Relaxed point defects in MgSiZnO4 (P4122)

Each is one defect in a periodic cell, named by the atoms that it adds and removes. Nearby atoms may have rearranged, and its site needn't be the most stable one. Unless it was free, the lattice is the bulk crystal's, which may come from another functional.

One interstitial Au atom (AuMg16O64Si16Zn16, charge +3), loosely relaxed in r2SCAN:
113
Lattice="5.7782 5.7782 -7.9754 5.7782 -5.7782 -7.9754 -5.7782 5.7782 -7.9754" pbc="T T T"
Mg 5.792 4.248 -20.021
O 4.187 5.476 -19.931
O 7.374 2.935 -19.814
O 2.824 4.165 -18.157
Mg 1.606 5.884 -18.053
O 6.012 1.592 -17.991
Si 7.215 2.837 -18.04
Si 1.515 2.874 -18.007
O 6.074 4.162 -18.005
Si 1.502 8.707 -17.929
O 2.873 7.445 -17.762
O 2.779 1.645 -17.66
O 8.509 1.575 -17.75
Zn 4.467 4.314 -17.081
O 7.341 2.823 -16.171
O 1.454 2.963 -16.17
O 1.672 8.619 -16.149
O 4.223 0.236 -15.982
O 9.901 0.224 -16.002
Si 8.605 1.388 -15.955
Mg 5.771 1.513 -15.953
O 4.18 5.956 -15.957
O 1.703 6.167 -15.983
Si 2.961 7.34 -15.973
O 1.609 0.324 -15.891
O 7.321 0.256 -15.926
Si 2.974 1.355 -15.905
Mg 0.066 7.346 -15.943
O 4.094 2.821 -15.735
Zn 2.503 4.544 -15.409
Zn 7.074 4.296 -14.818
O 3.038 7.38 -14.17
O 8.692 1.53 -14.119
O 2.994 1.574 -14.15
O -0.289 9.928 -14.056
Mg 10.031 -0.044 -13.979
O -0.393 4.138 -14.043
Mg 4.317 -0.028 -13.936
O -0.331 1.579 -13.942
O 5.497 1.607 -13.924
Si 4.301 2.851 -13.862
O 5.458 4.164 -13.913
O -0.275 7.364 -13.932
Mg 4.332 5.818 -13.825
O 3.03 4.125 -13.683
Zn 1.383 1.416 -12.999
Zn 1.445 7.138 -13.004
Zn 7.155 1.421 -12.912
O -1.616 2.98 -12.167
O -1.614 8.736 -12.182
O 1.602 -0.308 -12.092
O 4.176 2.945 -12.094
Si 2.897 -1.503 -12.017
Mg 5.761 -1.493 -11.976
Si 8.684 -1.486 -12.003
O 7.392 -0.303 -12.032
Mg 0.013 4.249 -11.988
O 1.597 5.466 -12.004
O 4.169 -0.292 -11.933
Si 2.881 4.278 -11.915
Mg 5.761 4.269 -11.888
O -1.605 5.486 -11.915
O 7.389 -2.798 -11.768
O 1.599 2.945 -11.764
O 4.165 5.484 -11.846
O 7.387 3.004 -11.745
Zn -1.383 1.394 -11.009
Zn -1.439 7.186 -10.972
Zn 4.395 1.362 -10.926
Zn 4.329 7.214 -10.927
O 2.733 -1.656 -10.249
O -2.985 4.211 -10.156
Mg 1.488 0.008 -10.11
O 2.753 4.132 -10.141
O 6.057 -4.133 -9.994
O 6.142 -1.515 -9.972
O 0.282 1.558 -10.001
O 6.099 1.626 -9.99
Si 1.446 2.869 -9.985
O 0.259 4.136 -9.955
Mg 1.45 5.749 -9.984
Mg -4.294 5.793 -9.96
O 6.065 4.194 -9.886
O 2.816 1.558 -9.741
Zn -1.399 4.318 -8.993
Zn 4.343 4.326 -8.999
Zn 3.249 -1.408 -8.484
O 1.569 2.748 -8.169
Mg 5.719 -4.355 -7.985
Au 5.768 -1.422 -8.024
O 4.363 0.117 -7.96
O 1.733 0.156 -7.984
Mg 0.018 1.41 -7.981
Si 2.835 1.559 -7.982
O 4.164 2.721 -7.811
O -1.532 2.757 -7.793
O 4.023 -3.08 -7.748
Zn 1.407 4.348 -6.982
Zn -4.339 4.372 -6.958
O 2.977 1.568 -6.221
O -0.229 1.584 -5.961
Si -1.433 2.877 -5.982
Si 4.313 2.867 -5.995
O -0.252 4.156 -6.013
Si 4.184 -2.993 -5.935
Mg 4.242 0.035 -5.89
O 2.932 -1.635 -5.775
O 2.987 4.126 -5.815
O -2.754 4.152 -5.819
Zn 1.424 1.408 -4.978
O -1.59 2.965 -4.195
Si 2.87 -1.469 -3.963
O 1.595 -0.265 -4.009

One interstitial Au atom (AuMg16O64Si16Zn16, charge +1), loosely relaxed in r2SCAN:
113
Lattice="5.7782 5.7782 -7.9754 5.7782 -5.7782 -7.9754 -5.7782 5.7782 -7.9754" pbc="T T T"
Mg 4.317 5.806 -21.848
Mg 5.733 4.288 -19.881
O 4.145 5.505 -19.859
O 7.3 3.001 -19.698
Zn 4.346 7.206 -18.928
O 2.756 4.174 -18.123
O 6.017 1.625 -17.962
Si 1.519 8.652 -17.975
Si 1.457 2.887 -17.932
Si 7.206 2.92 -17.922
O 6.003 4.191 -17.854
Mg 1.481 5.781 -17.936
O 8.571 1.661 -17.754
O 2.769 1.623 -17.735
O 2.787 7.383 -17.743
Zn 4.303 4.395 -16.925
O 1.593 8.58 -16.164
O 7.453 0.362 -16.111
O 1.567 2.787 -16.137
O 7.366 2.815 -16.13
O 9.92 0.2 -15.986
O 4.095 0.305 -15.969
Mg 5.69 1.595 -15.969
Si 8.685 1.572 -15.983
O 4.153 6.082 -15.968
O 1.562 0.271 -15.921
Si 2.831 1.493 -15.935
O 1.581 6.063 -15.918
Si 2.863 7.259 -15.944
O 4.108 2.821 -15.737
Zn 1.404 4.371 -14.961
Zn 1.386 10.138 -14.96
Au 6.394 -0.747 -14.89
Zn 7.173 4.375 -14.93
O 8.75 1.595 -14.191
O 2.912 1.637 -14.136
O 2.92 7.355 -14.128
O -0.283 4.174 -14.007
O 5.47 4.187 -14.006
Mg 4.091 0.033 -13.863
O -0.285 1.608 -13.931
O 5.426 1.637 -13.889
Si 4.254 2.913 -13.948
Mg 4.246 5.768 -13.949
O -0.281 7.38 -13.926
Si -1.441 8.656 -13.884
O -0.265 9.95 -13.947
O 2.962 4.182 -13.746
Zn 7.164 1.393 -12.975
Zn 1.376 1.42 -12.922
Zn 1.375 7.22 -12.918
O -1.597 2.98 -12.176
O 4.148 3.003 -12.144
O -1.613 8.748 -12.113
O 1.537 -0.26 -11.956
O 7.346 -0.286 -11.98
Si -2.874 4.302 -11.977
Mg -0.007 4.272 -11.973
Si 2.881 4.302 -11.961
Mg 5.811 4.276 -12.021
O 1.596 5.499 -12.015
Si 2.807 -1.479 -11.915
Si 8.632 -1.475 -11.941
O 4.098 -0.285 -11.862
O -1.59 5.502 -11.938
O 4.173 5.48 -11.893
O 7.361 -2.788 -11.752
Mg 5.705 -1.515 -11.847
O 1.599 2.993 -11.751
O 7.414 2.973 -11.795
Zn 4.349 1.422 -10.963
Zn 4.356 7.179 -10.958
Zn -1.451 7.182 -10.948
O -2.949 4.16 -10.185
O 2.724 -1.586 -10.125
O 2.786 4.186 -10.134
Mg 1.459 5.831 -10.071
O 6.042 -4.191 -10.005
O 0.243 1.612 -9.978
O 6.052 1.624 -10.023
Si 1.442 2.867 -9.979
O 6.153 4.192 -10.017
Mg -4.227 5.794 -10
O 6.031 -1.607 -9.89
Mg 1.444 0.007 -9.938
O 0.276 4.181 -9.941
O 2.776 1.586 -9.787
Zn 4.527 4.39 -9.222
Zn 4.322 -1.406 -8.982
Zn -1.408 4.362 -8.935
O 1.632 2.755 -8.196
Mg 5.769 -4.3 -7.979
O 4.174 0.292 -8.021
Si 2.872 1.434 -7.987
Mg 5.775 1.52 -7.989
O 1.579 0.28 -7.911
Mg -0.023 1.541 -7.915
O 4.183 -2.999 -7.8
O 4.177 2.854 -7.803
O -1.654 2.803 -7.713
Zn 2.727 4.321 -7.673
O 3.001 1.621 -6.194
Si 4.305 -2.885 -5.984
Mg 4.276 0 -5.986
O -0.347 1.579 -5.884
Si -1.614 2.82 -5.889
O 2.997 -1.616 -5.804
O -2.914 4.147 -5.723
O -0.505 4.074 -5.733
O 3.065 4.16 -5.746
Zn 1.401 1.451 -5.004
O 1.627 -0.272 -4.061
O -1.749 2.944 -4.105

One interstitial Au atom (AuMg16O64Si16Zn16, charge +2, atomic moments summing to 0.9 μB), loosely relaxed in r2SCAN:
113
Lattice="5.7782 5.7782 -7.9754 5.7782 -5.7782 -7.9754 -5.7782 5.7782 -7.9754" pbc="T T T"
Mg 4.314 5.819 -21.844
Mg 5.721 4.294 -19.882
O 4.125 5.509 -19.864
O 7.295 3.005 -19.697
Zn 4.345 7.21 -18.929
O 2.751 4.176 -18.125
O 6.016 1.629 -17.97
Si 1.524 8.65 -17.975
Si 1.459 2.884 -17.922
Si 7.202 2.923 -17.921
O 5.999 4.194 -17.855
Mg 1.473 5.781 -17.932
O 8.567 1.65 -17.752
O 2.789 1.614 -17.728
O 2.787 7.379 -17.741
Zn 4.3 4.395 -16.925
O 1.596 8.577 -16.164
O 7.442 0.342 -16.097
O 1.581 2.779 -16.135
O 7.369 2.812 -16.129
O 9.921 0.201 -15.994
Mg 0.005 1.473 -15.952
Mg 5.702 1.61 -15.985
Si 8.689 1.577 -15.984
O 4.153 6.079 -15.963
O 1.593 0.262 -15.92
O 4.147 0.274 -15.944
Si 2.848 1.487 -15.934
O 1.579 6.061 -15.918
Si 2.859 7.251 -15.941
O 4.119 2.806 -15.737
Zn 1.409 4.368 -14.963
Zn 1.373 10.13 -14.962
O 8.749 1.59 -14.197
O 2.924 1.631 -14.134
O 2.916 7.345 -14.124
O -0.28 4.179 -14.014
O 5.483 4.155 -14.008
O -0.287 9.957 -13.952
O -0.282 1.61 -13.935
O 5.458 1.582 -13.908
Si 4.26 2.895 -13.949
Mg 4.257 5.758 -13.949
O -0.284 7.388 -13.929
Si -1.448 8.654 -13.895
Mg 4.056 0.03 -13.842
O 2.974 4.173 -13.75
O 8.799 -1.593 -13.745
Zn 7.189 1.409 -12.954
Zn 1.373 1.427 -12.919
Zn 1.368 7.219 -12.919
O -1.591 2.981 -12.18
O 4.156 2.984 -12.149
O -1.636 8.761 -12.134
O 1.53 -0.254 -11.954
O 7.321 -0.294 -11.997
Si -2.867 4.302 -11.984
Mg -0.005 4.28 -11.983
Si 2.884 4.299 -11.972
Mg 5.822 4.267 -12.024
O 1.602 5.498 -12.024
Si 2.792 -1.479 -11.907
Si 8.619 -1.473 -11.937
O 4.089 -0.287 -11.85
O -1.588 5.506 -11.944
O 4.184 5.47 -11.893
Mg 5.688 -1.527 -11.815
O 7.422 2.971 -11.795
O 7.353 -2.786 -11.748
O 1.598 2.999 -11.747
Zn -1.45 7.187 -10.962
Zn 4.361 7.173 -10.955
Zn 4.336 1.419 -10.941
O -2.942 4.157 -10.19
O 2.717 -1.585 -10.121
O 2.782 4.194 -10.137
Mg 1.459 5.841 -10.084
O 6.05 -4.197 -10.002
O 0.236 1.63 -9.967
O 6.05 1.626 -10.024
Si 1.431 2.884 -9.981
O 6.168 4.192 -10.02
Mg -4.214 5.793 -10.005
O 6.03 -1.611 -9.873
Mg 1.435 0.018 -9.933
O 0.274 4.201 -9.935
O 2.758 1.614 -9.759
Zn 4.536 4.412 -9.273
Zn 4.317 -1.404 -8.974
Zn -1.425 4.342 -8.956
O 1.604 2.812 -8.174
O 4.167 0.299 -8.023
Si 2.871 1.441 -7.973
Mg 5.774 1.52 -7.991
O 1.57 0.303 -7.903
Mg -0.035 1.541 -7.913
O 4.187 -3.002 -7.801
O 4.17 2.86 -7.807
O -1.651 2.809 -7.703
Zn 2.79 4.348 -7.724
Zn 1.405 -1.397 -6.961
Au 0.64 4.982 -6.892
O 2.995 1.636 -6.193
Si 4.312 -2.878 -5.988
Mg 4.278 0.002 -5.99
O -0.344 1.593 -5.878
Si -1.635 2.803 -5.886
O 3.001 -1.616 -5.81
O -2.92 4.139 -5.719
O -0.529 4.091 -5.72
Zn 1.403 1.443 -4.989
O 1.632 -0.276 -4.065
O -1.751 2.945 -4.103

One interstitial Au atom (AuMg16O64Si16Zn16, charge +4, atomic moments summing to 0.9 μB), loosely relaxed in r2SCAN:
113
Lattice="5.7782 5.7782 -7.9754 5.7782 -5.7782 -7.9754 -5.7782 5.7782 -7.9754" pbc="T T T"
Mg 5.794 4.255 -20.03
O 4.179 5.482 -19.938
O 7.374 2.94 -19.821
Zn 4.384 7.165 -18.971
O 2.812 4.167 -18.166
Si 7.231 2.85 -18.057
Mg 1.579 5.871 -18.085
O 6.028 1.612 -17.98
Si 1.516 2.862 -18.018
O 6.09 4.174 -18.004
Si 1.487 8.686 -17.928
O 8.531 1.587 -17.752
O 2.787 1.647 -17.656
O 2.846 7.404 -17.747
Zn 4.47 4.307 -17.115
O 7.404 2.845 -16.165
O 1.448 2.967 -16.174
O 1.648 8.57 -16.135
O 4.254 0.234 -15.988
O 9.918 0.266 -16.012
Si 8.607 1.388 -15.989
Mg 5.787 1.532 -15.952
O 4.126 5.935 -15.958
O 1.606 6.062 -16.008
Si 2.935 7.318 -15.968
Mg 0.025 7.351 -15.956
O 1.637 0.308 -15.893
O 7.331 0.267 -15.924
Si 3.002 1.336 -15.91
O 4.098 2.826 -15.741
Zn 2.57 4.495 -15.431
Zn 7.079 4.306 -14.773
O 3.013 1.572 -14.158
O 8.733 1.594 -14.182
O 3.001 7.346 -14.188
O -0.294 9.937 -14.067
Mg 10.044 -0.027 -13.983
O -0.356 4.169 -14.013
Mg 4.329 -0.034 -13.941
O -0.307 1.598 -13.936
O 5.511 1.612 -13.929
O 5.455 4.166 -13.908
O -0.284 7.373 -13.94
Si 4.306 2.848 -13.85
Mg 4.311 5.808 -13.805
O 3.025 4.118 -13.674
Zn 1.413 1.426 -12.996
Zn 1.429 7.135 -12.998
Zn 7.179 1.427 -12.945
O -1.602 2.983 -12.152
O -1.618 8.744 -12.186
O 1.604 -0.305 -12.104
O 7.386 -0.298 -12.059
O 4.175 2.939 -12.086
Si 2.897 -1.502 -12.028
Mg 5.754 -1.506 -11.992
Si 8.68 -1.486 -12.012
Mg 0.021 4.268 -11.958
O 1.602 5.475 -11.991
O 4.171 -0.298 -11.943
Si -2.906 4.307 -11.922
Si 2.878 4.277 -11.905
Mg 5.758 4.26 -11.878
O -1.605 5.486 -11.893
O 7.381 -2.801 -11.777
O 1.597 2.948 -11.752
O 4.168 5.473 -11.831
O 7.393 2.989 -11.746
Zn -1.425 7.193 -10.968
Zn 4.374 1.355 -10.932
Zn 4.344 7.208 -10.941
O 2.744 -1.653 -10.258
Mg 1.485 0.026 -10.132
O 2.747 4.132 -10.127
O -2.99 4.181 -10.143
O 6.064 -4.143 -9.991
O 6.124 -1.533 -9.969
O 0.268 1.562 -9.995
O 6.08 1.616 -9.999
Si 1.43 2.878 -9.978
Mg -4.285 5.782 -9.958
Mg 1.45 5.755 -9.982
O 0.253 4.146 -9.943
O 6.069 4.182 -9.873
O 2.805 1.561 -9.721
Zn -1.403 4.304 -8.979
Zn 4.341 4.342 -9.003
Zn 3.176 -1.349 -8.479
O 1.531 2.766 -8.16
Mg 5.766 -4.377 -7.974
Au 5.773 -1.424 -8.009
O 1.727 0.167 -7.971
Mg -0.009 1.395 -7.983
Si 2.784 1.606 -7.967
O 4.39 0.071 -7.94
O -1.556 2.734 -7.796
O 4.14 2.726 -7.814
O 4.138 -2.978 -7.74
Zn -4.34 4.359 -6.959
Zn 1.396 4.365 -6.973
O 2.963 1.573 -6.221
O -0.249 1.565 -5.968
Si -1.443 2.865 -5.992
Si 4.31 2.878 -5.999
O -0.261 4.141 -6.024
Si 4.234 -2.96 -5.909
Mg 4.238 0.053 -5.866
O 2.959 -1.622 -5.762
O -2.753 4.139 -5.83
O 2.989 4.137 -5.821
Zn 1.405 1.396 -4.977
O -1.598 2.955 -4.208
O 1.595 -0.275 -4.003
